Relaxed crystal structures

Zr4Ni4Pb3Bi (P-43m), relaxed in r2SCAN:
{"group": "P-43m", "cell": {"a": 6.203}, "sites": [["Bi", "1a", 0, 0, 0], ["Pb", "3c", 0, 0.5, 0.5], ["Zr", "1b", 0.5, 0.5, 0.5], ["Zr", "3d", 0.5, 0, 0], ["Ni", "4e", 0.2486, 0.2486, 0.2486]]}

Zr4Ni3AuPb4 (P-43m), relaxed in r2SCAN:
{"group": "P-43m", "cell": {"a": 6.298}, "sites": [["Au", "1a", 0, 0, 0], ["Ni", "3c", 0, 0.5, 0.5], ["Zr", "4e", 0.2566, 0.2566, 0.2566], ["Pb", "4e", 0.7414, 0.7414, 0.7414]]}

Zr4Ni4TlPb3 (P-43m), relaxed in PBEsol:
{"group": "P-43m", "cell": {"a": 6.151}, "sites": [["Tl", "1a", 0, 0, 0], ["Pb", "3c", 0, 0.5, 0.5], ["Zr", "1b", 0.5, 0.5, 0.5], ["Zr", "3d", 0.5, 0, 0], ["Ni", "4e", 0.2517, 0.2517, 0.2517]]}

Zr6Ni6TlPb5 (C222), relaxed in r2SCAN:
{"group": "C222", "cell": {"a": 6.194, "b": 18.592, "c": 6.196}, "sites": [["Tl", "2a", 0, 0, 0], ["Pb", "2c", 0.5, 0, 0.5], ["Pb", "4g", 0, 0.3328, 0], ["Pb", "4h", 0, 0.1667, 0.5], ["Zr", "2b", 0, 0.5, 0], ["Zr", "2d", 0, 0, 0.5], ["Zr", "4g", 0, 0.1653, 0], ["Zr", "4h", 0, 0.3332, 0.5], ["Ni", "8l", 0.2519, 0.0841, 0.2516], ["Ni", "4k", 0.25, 0.25, 0.7494]]}

Hf2Zr3NiBi3 (P63/mcm), relaxed in r2SCAN:
{"group": "P6_3/mcm", "cell": {"a": 8.759, "c": 5.84}, "sites": [["Hf", "4d", "1/3", "2/3", 0], ["Zr", "6g", 0.2504, 0, 0.25], ["Ni", "2b", 0, 0, 0], ["Bi", "6g", 0.6101, 0, 0.25]]}

Zr3NiIr2Bi3 (Imm2), relaxed in r2SCAN:
{"group": "Imm2", "cell": {"a": 4.517, "b": 13.565, "c": 6.398}, "sites": [["Ni", "2a", 0, 0, 0], ["Ir", "4d", 0, 0.3341, -0.0007], ["Zr", "2b", 0, 0.5, 0.2406], ["Zr", "4d", 0, 0.1667, 0.2516], ["Bi", "2b", 0, 0.5, 0.7291], ["Bi", "4d", 0, 0.1613, 0.7599]]}

Zr3NiIr2Bi3 (Imm2), relaxed in PBEsol:
{"group": "Imm2", "cell": {"a": 4.489, "b": 13.475, "c": 6.357}, "sites": [["Ni", "2a", 0, 0, 0], ["Ir", "4d", 0, 0.3342, -0.0012], ["Zr", "2b", 0, 0.5, 0.2417], ["Zr", "4d", 0, 0.1663, 0.2505], ["Bi", "2b", 0, 0.5, 0.7296], ["Bi", "4d", 0, 0.1615, 0.7588]]}

Zr4Ni3CuPb4 (P-43m), relaxed in r2SCAN:
{"group": "P-43m", "cell": {"a": 6.219}, "sites": [["Cu", "1a", 0, 0, 0], ["Ni", "3c", 0, 0.5, 0.5], ["Zr", "4e", 0.2559, 0.2559, 0.2559], ["Pb", "4e", 0.7509, 0.7509, 0.7509]]}

Zr2Ni2In (P4/mbm), relaxed in PBEsol:
{"group": "P4/mbm", "cell": {"a": 7.115, "c": 3.304}, "sites": [["Zr", "4h", 0.1682, 0.6682, 0.5], ["Ni", "4g", 0.3752, 0.8752, 0], ["In", "2a", 0, 0, 0]]}

Zr4Ni4Pb3Bi (I-42m), relaxed in r2SCAN:
{"group": "I-42m", "cell": {"a": 6.205, "c": 12.403}, "sites": [["Bi", "2a", 0, 0, 0], ["Pb", "2b", 0, 0, 0.5], ["Pb", "4d", 0, 0.5, 0.25], ["Zr", "4c", 0, 0.5, 0], ["Zr", "4e", 0, 0, 0.2527], ["Ni", "8i", 0.2486, 0.2486, 0.1243]]}
